Relaxed point defects in Cu2CdSiTe4 (I-42m)

Each is one defect in a periodic cell, named by the atoms that it adds and removes. Nearby atoms may have rearranged, and its site needn't be the most stable one. Unless it was free, the lattice is the bulk crystal's, which may come from another functional.

Cu in place of one Te atom (Cd6Cu13Si6Te23, charge -3), loosely relaxed in r2SCAN:
48
Lattice="3.0737 -9.2211 -5.9275 3.0737 9.2211 -5.9275 9.2211 -3.0737 5.9275" pbc="T T T"
Te 7.649 -1.288 -9.906
Cu 6.042 -2.992 -8.795
Cu 6.954 0.768 -8.075
Te 7.595 -4.71 -7.631
Te 10.792 -1.379 -7.614
Te 4.833 4.687 -7.579
Te 4.486 -1.634 -7.282
Cd 8.625 2.413 -6.859
Si 6.153 -0.029 -6.094
Si 6.192 -6.097 -5.988
Cd 9.184 -3.019 -5.969
Cd 3.151 3.067 -5.962
Cd 15.343 -3.05 -5.92
Si 12.246 -0.115 -5.769
Si 6.086 6.153 -5.733
Te 10.653 1.543 -4.584
Te 7.692 4.504 -4.582
Te 7.671 -7.45 -4.41
Te 4.849 -4.664 -4.361
Te 10.925 -4.638 -4.352
Te 4.738 1.348 -4.363
Te 7.533 -1.413 -4.336
Te 14.087 -1.513 -3.96
Cu 9.251 0.043 -3.053
Cu 6.192 3.069 -3.064
Cu 9.097 6.056 -3.052
Cu 12.206 2.934 -3.019
Cu 9.286 -6.033 -2.944
Cu 6.249 -3.068 -2.882
Cu 3.11 -0.029 -2.939
Cu 6.214 -8.817 -2.837
Cu 3.53 -6.122 -2.773
Cu 12.388 -3.095 -2.836
Te 10.53 -7.889 -1.577
Te 10.639 -1.621 -1.618
Te 1.67 1.677 -1.617
Te 7.816 1.665 -1.603
Te 10.632 4.48 -1.597
Te 7.795 -4.547 -1.476
Te 4.466 -1.717 -1.544
Cd 6.147 -0.027 -0.06
Si 9.212 -3.06 -0.023
Si 9.208 3.099 0.006
Cd 12.038 -6.314 0.148
Te 7.779 -1.669 1.594
Te 10.655 1.68 1.565
Te 10.548 -4.451 1.681
Cu 9.2 0.03 2.955

Cu in place of one Te atom (Cd6Cu13Si6Te23, charge -2, atomic moments summing to 0.6 μB), loosely relaxed in r2SCAN:
48
Lattice="3.0737 -9.2211 -5.9275 3.0737 9.2211 -5.9275 9.2211 -3.0737 5.9275" pbc="T T T"
Cd 6.131 0.017 -11.747
Te 7.705 -1.262 -9.81
Cu 6.039 -2.977 -8.799
Cu 7.205 0.767 -7.846
Te 7.566 -4.714 -7.638
Te 4.839 4.623 -7.558
Te 10.85 -1.388 -7.542
Te 4.451 -1.572 -7.367
Cd 8.742 2.585 -6.856
Si 6.067 -0.024 -6.081
Si 6.188 -6.111 -5.99
Cd 9.139 -3.037 -5.95
Si 12.268 -0.031 -5.855
Cd 3.11 3.052 -5.943
Si 6.06 6.181 -5.786
Te 7.719 -7.452 -4.453
Te 10.728 1.479 -4.538
Te 7.645 4.586 -4.548
Te 10.904 -4.661 -4.386
Te 7.486 -1.406 -4.363
Te 4.807 -4.731 -4.349
Te 4.693 1.346 -4.34
Te 13.795 -1.352 -4.176
Cu 9.226 0.007 -3.057
Cu 6.169 3.079 -3.075
Cu 12.247 2.888 -2.976
Cu 9.146 6.047 -3.019
Cu 9.302 -6.053 -2.947
Cu 6.219 -3.094 -2.917
Cu 12.318 -3.054 -2.922
Cu 3.071 -0.049 -2.917
Cu 6.326 -8.795 -2.831
Cu 3.44 -6.233 -2.794
Te 10.589 -7.873 -1.589
Te 4.47 -1.724 -1.572
Te 10.6 -1.641 -1.606
Te 1.655 1.643 -1.573
Te 7.822 1.678 -1.648
Te 10.683 4.466 -1.577
Te 7.802 -4.542 -1.523
Cd 6.178 -0.046 -0.102
Si 9.201 -3.086 0
Si 9.215 3.082 -0.013
Cd 12.099 -6.277 0.143
Te 7.78 -1.674 1.597
Te 10.646 1.679 1.579
Te 10.545 -4.493 1.684
Cu 9.231 -0.009 2.958

Cu in place of one Te atom (Cd6Cu13Si6Te23, charge -4, atomic moments summing to 0.6 μB), relaxed in r2SCAN:
48
Lattice="3.0737 -9.2211 -5.9275 3.0737 9.2211 -5.9275 9.2211 -3.0737 5.9275" pbc="T T T"
Cd 6.099 0.016 -11.718
Te 7.639 -1.215 -9.745
Cu 6.016 -2.977 -8.769
Cu 6.963 0.802 -8.055
Te 10.796 -1.381 -7.698
Te 7.575 -4.716 -7.645
Te 4.828 4.687 -7.627
Te 4.454 -1.644 -7.245
Cd 8.631 2.406 -6.796
Si 6.135 0.004 -6.113
Si 6.191 -6.111 -5.991
Cd 9.192 -2.985 -6.037
Cd 3.172 3.084 -5.996
Si 12.283 -0.205 -5.803
Si 6.026 6.182 -5.75
Te 10.688 1.498 -4.617
Te 7.672 4.509 -4.616
Te 7.678 -7.462 -4.42
Te 4.861 -4.675 -4.363
Te 10.919 -4.621 -4.382
Te 7.533 -1.412 -4.38
Te 4.697 1.352 -4.354
Te 14.13 -1.502 -3.806
Cu 9.243 0.041 -3.083
Cu 12.196 2.919 -3.052
Cu 6.181 3.075 -3.088
Cu 9.113 6.03 -3.08
Cu 9.298 -6.04 -2.962
Cu 6.268 -3.066 -2.905
Cu 3.087 -0.039 -2.922
Cu 6.227 -8.747 -2.776
Cu 12.372 -3.117 -2.822
Cu 3.58 -6.082 -2.699
Te 10.535 -7.891 -1.605
Te 4.485 -1.733 -1.578
Te 10.631 -1.613 -1.628
Te 1.641 1.643 -1.574
Te 7.816 1.674 -1.625
Te 10.663 4.485 -1.585
Te 7.802 -4.553 -1.493
Cd 6.143 -0.04 -0.084
Si 9.215 -3.062 -0.04
Si 9.214 3.104 -0.009
Cd 12.021 -6.351 0.161
Te 7.786 -1.675 1.58
Te 10.663 1.686 1.56
Te 10.538 -4.455 1.672
Cu 9.219 0.017 2.951

Cu in place of one Si atom (Cd6Cu13Si5Te24, charge -3), relaxed in r2SCAN:
48
Lattice="3.0737 -9.2211 -5.9275 3.0737 9.2211 -5.9275 9.2211 -3.0737 5.9275" pbc="T T T"
Cd 6.123 0.004 -11.783
Cu 6.08 -3.061 -8.888
Te 7.537 -4.705 -7.518
Te 4.757 -1.372 -7.55
Te 10.853 -1.427 -7.527
Te 7.537 1.398 -7.546
Te 4.731 4.719 -7.51
Cd 3.154 -2.995 -6.054
Cd 9.15 2.99 -6.017
Si 6.133 -6.102 -5.926
Cu 6.148 0.003 -5.929
Si 12.266 -0.006 -5.93
Si 6.148 6.147 -5.919
Cd 9.111 -3.01 -5.826
Cd 3.152 2.992 -5.818
Te 7.574 -7.558 -4.385
Te 10.861 -4.734 -4.381
Te 4.737 -4.684 -4.343
Te 7.546 -1.384 -4.302
Te 13.684 -1.382 -4.303
Te 4.756 1.391 -4.305
Te 10.871 1.406 -4.325
Te 7.556 4.713 -4.33
Te 4.741 7.55 -4.303
Cu 6.136 -9.173 -2.958
Cu 9.223 -6.154 -2.975
Cu 3.124 -6.14 -2.964
Cu 12.308 -3.123 -2.979
Cu 9.243 -0.082 -2.954
Cu 3.082 0.054 -2.951
Cu 6.087 3.067 -2.953
Cu 6.224 -3.07 -2.947
Te 7.831 1.661 -1.67
Te 10.626 -7.817 -1.585
Te 4.479 -1.684 -1.622
Te 10.69 -1.686 -1.561
Te 10.637 4.482 -1.581
Te 7.828 -4.519 -1.546
Te 1.626 1.66 -1.549
Cd 6.156 0.014 -0.08
Si 9.262 -3.089 0.002
Si 9.192 3.053 -0.008
Te 10.663 -4.491 1.609
Te 7.806 -1.661 1.564
Te 10.623 1.647 1.556
Cu 9.235 -6.15 2.963
Cu 6.141 -3.071 2.957
Cu 9.218 -0.003 2.96

Cu in place of one Si atom (Cd6Cu13Si5Te24, charge -2, atomic moments summing to 0.8 μB), relaxed in r2SCAN:
48
Lattice="3.0737 -9.2211 -5.9275 3.0737 9.2211 -5.9275 9.2211 -3.0737 5.9275" pbc="T T T"
Cd 6.127 0.006 -11.791
Cu 6.081 -3.06 -8.904
Te 7.535 -4.7 -7.527
Te 4.738 -1.389 -7.544
Te 10.846 -1.418 -7.528
Te 7.542 1.404 -7.537
Te 4.736 4.705 -7.511
Cd 9.157 3.005 -6.01
Si 6.136 -6.114 -5.933
Cu 6.147 -0.005 -5.941
Si 12.27 -0.005 -5.932
Si 6.14 6.137 -5.91
Cd 9.109 -2.998 -5.846
Cd 3.162 2.987 -5.829
Te 7.575 -7.556 -4.385
Te 4.742 -4.684 -4.357
Te 10.856 -4.731 -4.378
Te 7.531 -1.37 -4.275
Te 13.692 -1.38 -4.305
Te 4.771 1.369 -4.28
Te 10.877 1.414 -4.333
Te 7.554 4.712 -4.327
Te 4.739 7.557 -4.307
Cu 6.137 -9.167 -2.97
Cu 9.223 -6.153 -2.976
Cu 3.136 -6.132 -2.979
Cu 12.305 -3.119 -2.993
Cu 9.252 -0.067 -2.959
Cu 9.21 6.149 -2.966
Cu 6.211 -3.069 -2.945
Cu 3.087 0.041 -2.936
Cu 6.094 3.065 -2.946
Te 10.624 -7.819 -1.59
Te 7.826 -4.514 -1.559
Te 4.472 -1.695 -1.602
Te 10.691 -1.688 -1.566
Te 1.627 1.656 -1.562
Te 7.834 1.661 -1.646
Te 10.645 4.487 -1.585
Cd 12.349 -6.081 -0.111
Cd 6.155 0.005 -0.068
Si 9.25 -3.087 0.005
Si 9.205 3.065 -0.011
Te 10.66 -4.488 1.609
Te 7.802 -1.661 1.572
Te 10.626 1.644 1.558
Cu 9.242 -6.154 2.965
Cu 9.217 -0.002 2.96

Cd in place of one Te atom (Cd7Cu12Si6Te23, charge +2), relaxed in r2SCAN:
48
Lattice="3.0737 -9.2211 -5.9275 3.0737 9.2211 -5.9275 9.2211 -3.0737 5.9275" pbc="T T T"
Cu 6.097 -3.089 -8.876
Cd 7.548 1.418 -7.775
Te 7.53 -4.757 -7.541
Te 4.724 -1.456 -7.485
Te 10.804 -1.454 -7.503
Te 4.707 4.674 -7.516
Si 6.13 -6.193 -5.977
Cd 9.159 -3.137 -5.889
Si 6.119 -0.015 -5.913
Si 12.26 -0.024 -5.948
Te 7.494 4.681 -4.355
Te 7.583 -7.512 -4.339
Te 4.795 -4.739 -4.345
Te 10.894 -4.734 -4.328
Te 13.673 -1.48 -4.339
Te 7.542 -1.406 -4.33
Te 4.711 1.384 -4.327
Te 10.821 1.356 -4.35
Te 4.681 7.536 -4.347
Cu 6.333 -9.354 -3.227
Cu 2.936 -5.968 -3.229
Cu 9.257 -6.132 -2.956
Cu 6.153 -3.065 -2.952
Cu 3.023 -0.027 -2.961
Cu 6.104 3.035 -2.952
Cu 12.257 3.016 -2.985
Cu 9.153 6.096 -2.973
Cu 12.298 -3.124 -2.891
Cu 9.189 -0.029 -2.935
Te 10.599 -7.855 -1.612
Te 7.83 -4.466 -1.646
Te 4.47 -1.662 -1.612
Te 10.617 -1.685 -1.588
Te 1.619 1.64 -1.627
Te 7.784 1.65 -1.6
Te 10.599 4.444 -1.625
Cd 12.259 6.114 -0.058
Cd 12.225 -6.205 0.02
Si 3.062 -3.09 -0.038
Si 9.206 -3.066 0.019
Cd 6.156 -0.027 -0.005
Cd 12.238 -0.042 0.043
Si 9.199 3.054 0.001
Cd 6.265 -6.024 0.067
Te 10.597 -4.519 1.595
Te 7.766 -1.695 1.615
Te 10.605 1.649 1.594
Cu 9.193 -0.018 2.946

Cd in place of one Te atom (Cd7Cu12Si6Te23, charge -2), relaxed in r2SCAN:
48
Lattice="3.0737 -9.2211 -5.9275 3.0737 9.2211 -5.9275 9.2211 -3.0737 5.9275" pbc="T T T"
Te 7.713 -1.46 -10.087
Cu 6.072 -3.01 -8.812
Cd 7.332 1.15 -8.056
Te 7.567 -4.729 -7.596
Te 10.82 -1.482 -7.576
Te 4.718 4.668 -7.529
Te 4.567 -1.54 -7.36
Cd 8.874 2.754 -6.445
Si 6.153 -6.124 -5.985
Si 6.144 0.002 -5.979
Cd 9.147 -3.069 -5.916
Cd 15.323 -3.053 -5.892
Si 12.188 -0.061 -5.861
Cd 3.104 3.025 -5.879
Si 6.07 6.099 -5.794
Te 10.709 1.486 -4.455
Te 7.69 -7.451 -4.437
Te 4.846 -4.627 -4.387
Te 7.631 4.576 -4.447
Te 10.926 -4.659 -4.334
Te 7.538 -1.428 -4.297
Te 4.693 1.337 -4.277
Te 13.825 -1.404 -4.212
Cu 6.434 -9.205 -3.197
Cu 3.109 -5.901 -3.162
Cu 9.23 -0.004 -2.977
Cu 6.151 3.047 -3.001
Cu 12.221 2.963 -2.979
Cu 9.175 6.043 -3
Cu 9.294 -6.07 -2.942
Cu 6.237 -3.072 -2.859
Cu 12.372 -3.061 -2.88
Cu 3.051 -0.066 -2.909
Te 10.548 -7.892 -1.595
Te 10.648 -1.649 -1.578
Te 1.636 1.648 -1.592
Te 7.809 1.652 -1.587
Te 10.642 4.451 -1.573
Te 7.825 -4.541 -1.509
Te 4.443 -1.75 -1.547
Cd 6.143 -0.068 -0.067
Cd 12.104 -6.245 0.043
Si 9.218 -3.078 0.002
Si 9.204 3.078 0.021
Te 7.782 -1.684 1.601
Te 10.64 1.677 1.599
Te 10.564 -4.499 1.657
Cu 9.208 -0.003 2.954

Cd in place of one Te atom (Cd7Cu12Si6Te23, charge -4), relaxed in r2SCAN:
48
Lattice="3.0737 -9.2211 -5.9275 3.0737 9.2211 -5.9275 9.2211 -3.0737 5.9275" pbc="T T T"
Cd 6.053 0 -11.654
Te 7.668 -1.159 -9.758
Cu 6.061 -2.93 -8.772
Te 10.733 -1.454 -7.856
Cd 6.999 1.202 -7.948
Te 4.688 4.776 -7.56
Te 4.449 -1.647 -7.247
Cd 9.159 2.348 -6.601
Cd 9.193 -2.976 -6.081
Si 6.213 -6.142 -6.021
Si 12.311 -0.369 -5.973
Cd 3.155 3.059 -5.959
Si 5.996 -0.028 -5.945
Si 6.072 6.057 -5.638
Te 7.791 4.3 -4.684
Te 7.727 -7.467 -4.464
Te 10.904 1.33 -4.503
Te 4.942 -4.634 -4.404
Te 10.939 -4.586 -4.412
Te 7.545 -1.419 -4.365
Te 4.621 1.339 -4.232
Te 13.947 -1.4 -3.923
Cu 9.077 5.968 -3.189
Cu 3.147 -5.741 -3.114
Cu 9.265 0.003 -3.054
Cu 6.223 3.049 -3.081
Cu 9.334 -6.015 -3.023
Cu 12.134 3.036 -2.985
Cu 6.3 -8.674 -2.751
Cu 12.374 -3.109 -2.797
Cu 6.246 -3.015 -2.849
Cu 2.999 -0.08 -2.844
Te 10.513 -7.896 -1.667
Te 4.51 4.492 -1.748
Te 10.624 -1.65 -1.583
Te 7.839 1.639 -1.612
Te 10.594 4.553 -1.564
Te 7.827 -4.546 -1.545
Te 4.44 -1.767 -1.532
Te 1.583 1.645 -1.541
Cd 6.16 -0.099 -0.098
Si 9.22 -3.105 -0.013
Si 9.219 3.096 -0.008
Cd 12.003 -6.432 0.152
Te 7.798 -1.709 1.587
Te 10.679 1.705 1.577
Te 10.549 -4.512 1.661
Cu 9.223 0.026 2.931

Cd in place of one Te atom (Cd7Cu12Si6Te23, charge +1, atomic moments summing to 0.6 μB), relaxed in r2SCAN:
48
Lattice="3.0737 -9.2211 -5.9275 3.0737 9.2211 -5.9275 9.2211 -3.0737 5.9275" pbc="T T T"
Cu 6.098 -3.092 -8.879
Cd 7.602 1.475 -7.7
Te 7.539 -4.759 -7.557
Te 4.692 -1.479 -7.494
Te 10.806 -1.446 -7.489
Te 4.713 4.677 -7.499
Si 6.13 -6.174 -5.98
Si 6.128 -0.005 -5.97
Cd 9.135 -3.124 -5.879
Si 12.26 -0.016 -5.929
Cd 3.044 3.018 -5.87
Si 6.142 6.13 -5.933
Te 7.595 -7.507 -4.366
Te 4.794 -4.716 -4.358
Te 10.801 1.37 -4.365
Te 7.517 4.663 -4.365
Te 10.888 -4.731 -4.344
Te 13.675 -1.463 -4.309
Te 7.521 -1.411 -4.335
Te 4.703 1.35 -4.325
Te 4.691 7.55 -4.318
Cu 6.338 -9.32 -3.193
Cu 2.961 -5.959 -3.207
Cu 9.257 -6.135 -2.956
Cu 3.021 -0.039 -2.957
Cu 6.1 3.022 -2.969
Cu 12.246 2.995 -2.975
Cu 9.144 6.098 -2.967
Cu 6.163 -3.065 -2.935
Cu 12.285 -3.122 -2.897
Cu 9.184 -0.044 -2.947
Te 10.599 -7.858 -1.609
Te 7.851 -4.46 -1.629
Te 4.462 -1.681 -1.607
Te 10.625 -1.672 -1.582
Te 1.62 1.638 -1.618
Te 7.789 1.647 -1.611
Te 10.606 4.449 -1.613
Cd 6.185 -6.107 -0.088
Cd 12.226 -6.192 0.007
Si 9.215 -3.068 0.021
Cd 6.153 -0.03 -0.023
Si 9.197 3.053 -0.004
Cd 12.26 6.126 -0.031
Te 10.585 -4.529 1.61
Te 7.764 -1.696 1.611
Te 10.61 1.646 1.586
Cu 9.195 -0.02 2.938

Cd in place of one Te atom (Cd7Cu12Si6Te23, charge -3, atomic moments summing to 0.6 μB), relaxed in r2SCAN:
48
Lattice="3.0737 -9.2211 -5.9275 3.0737 9.2211 -5.9275 9.2211 -3.0737 5.9275" pbc="T T T"
Cd 6.133 -0.039 -11.731
Te 7.749 -1.217 -9.83
Cu 6.09 -2.914 -8.797
Cd 7.03 1.175 -8.008
Te 7.578 -4.717 -7.66
Te 10.797 -1.459 -7.726
Te 4.707 4.705 -7.554
Te 4.485 -1.603 -7.288
Cd 9.137 2.393 -6.649
Si 6.208 -6.138 -6.014
Cd 9.17 -3.01 -6.024
Si 6.006 0.009 -5.954
Si 12.241 -0.193 -5.906
Cd 3.117 3.052 -5.918
Si 6.069 6.062 -5.692
Te 7.76 4.378 -4.645
Te 7.722 -7.476 -4.466
Te 10.813 1.409 -4.459
Te 4.913 -4.658 -4.382
Te 10.918 -4.626 -4.385
Te 7.523 -1.41 -4.366
Te 4.637 1.353 -4.231
Te 13.863 -1.449 -4.108
Cu 3.062 -5.817 -3.22
Cu 6.21 3.072 -3.067
Cu 9.114 5.974 -3.124
Cu 9.303 -6.046 -2.996
Cu 9.224 -0.007 -3.023
Cu 12.19 3.008 -2.963
Cu 6.246 -3.035 -2.867
Cu 6.348 -8.744 -2.754
Cu 12.339 -3.104 -2.823
Cu 3.032 -0.082 -2.846
Te 10.536 -7.886 -1.617
Te 10.62 -1.643 -1.58
Te 1.612 1.647 -1.562
Te 7.82 1.651 -1.602
Te 10.622 4.505 -1.562
Te 7.828 -4.537 -1.539
Te 4.442 -1.78 -1.534
Cd 6.159 -0.101 -0.097
Si 9.224 -3.103 -0.003
Si 9.214 3.086 0.006
Cd 12.063 -6.357 0.135
Te 7.796 -1.706 1.592
Te 10.666 1.711 1.607
Te 10.567 -4.502 1.671
Cu 9.213 0.013 2.943

Cd in place of one Si atom (Cd7Cu12Si5Te24, charge -2), loosely relaxed in r2SCAN:
48
Lattice="3.0737 -9.2211 -5.9275 3.0737 9.2211 -5.9275 9.2211 -3.0737 5.9275" pbc="T T T"
Cu 6.104 -3.121 -8.983
Te 4.63 -1.513 -7.698
Te 7.67 1.518 -7.688
Te 7.519 -4.681 -7.508
Te 10.862 -1.421 -7.537
Te 4.736 4.722 -7.518
Cd 9.186 3.022 -5.952
Si 6.131 -6.104 -5.927
Cd 9.151 -3.026 -5.888
Cd 6.137 0 -5.928
Si 12.264 -0.006 -5.93
Cd 3.138 3.021 -5.866
Si 6.148 6.139 -5.919
Cd 15.324 -3.078 -5.845
Te 7.611 -7.541 -4.42
Te 10.836 -4.752 -4.413
Te 4.746 -4.65 -4.371
Te 13.673 -1.379 -4.301
Te 10.883 1.41 -4.317
Te 7.564 4.731 -4.326
Te 4.748 7.549 -4.318
Te 7.676 -1.499 -4.162
Te 4.633 1.507 -4.14
Cu 6.208 -9.194 -3.04
Cu 3.105 -6.082 -3.032
Cu 9.223 -6.15 -2.974
Cu 12.249 -3.112 -3.047
Cu 6.204 -3.122 -2.89
Cu 3.019 0.016 -2.863
Cu 9.295 -0.029 -2.896
Cu 6.125 3.141 -2.903
Te 7.826 1.674 -1.656
Te 10.604 -7.828 -1.596
Te 4.487 -1.692 -1.601
Te 10.637 4.482 -1.579
Te 7.848 -4.534 -1.518
Te 10.704 -1.7 -1.55
Te 1.588 1.669 -1.517
Cd 12.303 -6.103 -0.092
Cd 6.179 0 -0.074
Si 9.266 -3.087 0.022
Si 9.199 3.055 -0.013
Te 10.597 1.609 1.528
Te 10.66 -4.496 1.627
Te 7.807 -1.668 1.576
Cu 9.231 -6.148 2.974
Cu 6.151 -3.071 2.965
Cu 9.203 -0.009 2.968

Cd in place of one Si atom (Cd7Cu12Si5Te24, charge -1, atomic moments summing to 0.8 μB), loosely relaxed in r2SCAN:
48
Lattice="3.0737 -9.2211 -5.9275 3.0737 9.2211 -5.9275 9.2211 -3.0737 5.9275" pbc="T T T"
Cd 6.109 -0.002 -11.774
Cu 6.103 -3.123 -8.988
Te 4.618 -1.522 -7.695
Te 7.674 1.521 -7.674
Te 7.524 -4.672 -7.513
Te 10.85 -1.418 -7.541
Te 4.735 4.71 -7.518
Si 6.133 -6.107 -5.937
Cd 9.157 -3.019 -5.892
Cd 6.134 0.001 -5.943
Si 12.263 -0.007 -5.937
Cd 3.143 3.026 -5.861
Cd 9.191 3.03 -5.942
Si 6.142 6.133 -5.918
Te 7.608 -7.537 -4.421
Te 10.835 -4.755 -4.41
Te 4.749 -4.654 -4.371
Te 13.675 -1.38 -4.299
Te 10.888 1.411 -4.318
Te 7.563 4.732 -4.324
Te 4.747 7.553 -4.315
Te 7.671 -1.492 -4.156
Te 4.639 1.497 -4.131
Cu 12.242 -3.112 -3.053
Cu 6.206 -9.183 -3.045
Cu 3.112 -6.084 -3.033
Cu 9.222 -6.15 -2.975
Cu 6.206 -3.118 -2.897
Cu 3.027 0.012 -2.858
Cu 9.298 -0.028 -2.904
Cu 6.127 3.137 -2.907
Te 10.604 -7.827 -1.599
Te 4.486 -1.7 -1.592
Te 7.827 1.672 -1.645
Te 10.644 4.49 -1.582
Te 7.844 -4.537 -1.526
Te 10.709 -1.699 -1.547
Te 1.587 1.668 -1.527
Cd 12.289 -6.11 -0.079
Cd 6.177 -0.006 -0.066
Si 9.258 -3.088 0.021
Si 9.208 3.062 -0.022
Te 10.594 1.61 1.533
Te 10.658 -4.493 1.629
Te 7.806 -1.669 1.578
Cu 9.234 -6.148 2.974
Cu 6.148 -3.068 2.965
Cu 9.201 -0.009 2.967

Si in place of one Te atom (Cd6Cu12Si7Te23, charge -1, atomic moments summing to 0.6 μB), relaxed in r2SCAN:
48
Lattice="3.0737 -9.2211 -5.9275 3.0737 9.2211 -5.9275 9.2211 -3.0737 5.9275" pbc="T T T"
Cd 6.151 0.014 -11.812
Cu 6.141 -3.048 -8.884
Cu 9.09 0.138 -8.795
Cu 6.306 2.94 -8.829
Si 7.516 1.366 -7.614
Te 7.562 -4.737 -7.534
Te 4.737 -1.411 -7.489
Te 10.834 -1.371 -7.544
Te 4.796 4.664 -7.539
Si 6.277 0.133 -6.071
Cd 8.963 2.837 -6.126
Si 6.156 -6.136 -5.928
Cd 3.077 -3.063 -5.927
Cd 9.198 -3.054 -5.919
Si 12.27 0.007 -5.903
Cd 3.086 3.05 -5.915
Si 6.143 6.132 -5.897
Te 7.54 -1.388 -4.364
Te 4.763 1.394 -4.365
Te 10.861 1.448 -4.354
Te 7.551 -7.553 -4.323
Te 4.751 -4.735 -4.327
Te 10.884 -4.717 -4.335
Te 13.723 -1.387 -4.306
Te 7.582 4.719 -4.347
Te 4.751 7.585 -4.303
Cu 9.219 -6.131 -2.957
Cu 6.183 -3.073 -2.959
Cu 12.324 -3.075 -2.955
Cu 3.099 0 -2.972
Cu 9.231 -0.016 -2.999
Cu 6.147 3.068 -2.977
Cu 12.324 3.037 -2.949
Te 10.628 -7.818 -1.583
Te 4.482 -1.684 -1.586
Te 10.629 -1.673 -1.593
Te 1.674 1.657 -1.596
Te 7.819 1.656 -1.609
Te 10.648 4.486 -1.589
Te 7.777 -4.525 -1.545
Si 9.203 -3.088 -0.009
Cd 6.136 0.006 -0.01
Si 9.212 3.08 0.002
Te 10.629 -4.478 1.607
Te 7.812 -1.648 1.594
Te 10.643 1.674 1.587
Cu 6.135 -3.061 2.964
Cu 9.236 0.008 2.972

Si in place of one Cu atom (Cd6Cu11Si7Te24, charge +3), relaxed in r2SCAN:
48
Lattice="3.0737 -9.2211 -5.9275 3.0737 9.2211 -5.9275 9.2211 -3.0737 5.9275" pbc="T T T"
Cu 6.167 -3.096 -8.893
Te 7.526 -4.743 -7.485
Te 4.746 -1.451 -7.536
Te 10.881 -1.418 -7.508
Te 7.59 1.408 -7.529
Te 4.694 4.719 -7.484
Si 6.166 -6.246 -5.957
Cd 9.217 -3.093 -5.914
Si 6.042 -0.02 -5.883
Te 4.723 -4.687 -4.365
Te 13.697 -1.458 -4.359
Te 7.534 -1.408 -4.355
Te 7.61 -7.53 -4.329
Te 10.937 -4.701 -4.35
Te 4.733 1.438 -4.284
Te 10.829 1.39 -4.332
Te 7.563 4.707 -4.269
Te 4.773 7.507 -4.32
Cu 6.206 -9.217 -3.046
Si 3.061 -6.137 -2.975
Cu 9.274 -6.1 -2.985
Cu 3.057 0.006 -2.971
Cu 9.172 -0.022 -2.95
Cu 12.304 -3.093 -2.886
Cu 6.15 -3.049 -2.918
Cu 6.147 3.072 -2.883
Te 10.639 -7.817 -1.652
Te 7.833 -4.478 -1.632
Te 10.599 -1.678 -1.614
Te 4.485 -1.635 -1.603
Te 1.632 1.659 -1.628
Te 7.825 1.663 -1.582
Te 10.66 4.472 -1.6
Cd 12.153 -6.066 -0.072
Cd 0.111 -0.097 -0.063
Si 9.181 -9.13 -0.048
Cd 6.217 -6.031 0.043
Si 3.192 -3.059 0.042
Si 9.195 -3.065 0.004
Cd 6.18 0 -0.001
Si 9.244 3.072 -0.001
Cd 12.181 -0.121 0.08
Te 10.608 -4.465 1.607
Te 7.799 -1.664 1.595
Te 10.645 1.673 1.605
Cu 9.197 -6.173 2.905
Cu 9.22 -0.003 2.921
Cu 6.161 -3.073 2.968

Si in place of one Cu atom (Cd6Cu11Si7Te24, charge +2, atomic moments summing to 0.7 μB), relaxed in r2SCAN:
48
Lattice="3.0737 -9.2211 -5.9275 3.0737 9.2211 -5.9275 9.2211 -3.0737 5.9275" pbc="T T T"
Cu 6.159 -3.086 -8.894
Te 7.562 -4.743 -7.537
Te 4.756 -1.434 -7.532
Te 10.872 -1.429 -7.535
Te 7.656 1.314 -7.436
Te 4.628 4.793 -7.446
Si 6.177 -6.192 -5.974
Cd 9.216 -3.092 -5.925
Si 6.105 -0.054 -5.867
Te 4.794 -4.619 -4.439
Te 13.649 -1.474 -4.395
Te 7.577 -7.532 -4.338
Te 10.904 -4.724 -4.336
Te 7.558 -1.441 -4.31
Te 4.754 1.416 -4.301
Te 10.864 1.392 -4.317
Te 7.562 4.737 -4.307
Te 4.739 7.547 -4.326
Cu 6.197 -9.234 -3.038
Si 3.088 -6.126 -2.955
Cu 9.245 -6.13 -2.975
Cu 3.07 0.005 -2.97
Cu 9.196 -0.01 -2.954
Cu 6.163 -3.068 -2.89
Cu 12.294 -3.101 -2.898
Cu 6.169 3.077 -2.941
Te 10.624 -7.828 -1.635
Te 7.829 -4.502 -1.597
Te 10.61 -1.676 -1.604
Te 4.481 -1.649 -1.6
Te 1.652 1.667 -1.627
Te 7.816 1.662 -1.594
Te 10.629 4.484 -1.599
Cd 12.177 -6.077 -0.082
Cd 0.069 -0.056 -0.065
Si 9.17 -9.172 -0.047
Si 9.202 -3.067 0.007
Si 3.132 -3.044 0.033
Cd 6.16 0.004 -0.002
Si 9.226 3.07 0.003
Cd 6.202 -6.08 0.057
Cd 12.211 -0.096 0.078
Te 10.621 -4.466 1.602
Te 7.8 -1.662 1.591
Te 10.631 1.67 1.612
Cu 9.184 -6.13 2.914
Cu 9.216 -0.008 2.942
Cu 6.158 -3.072 2.961
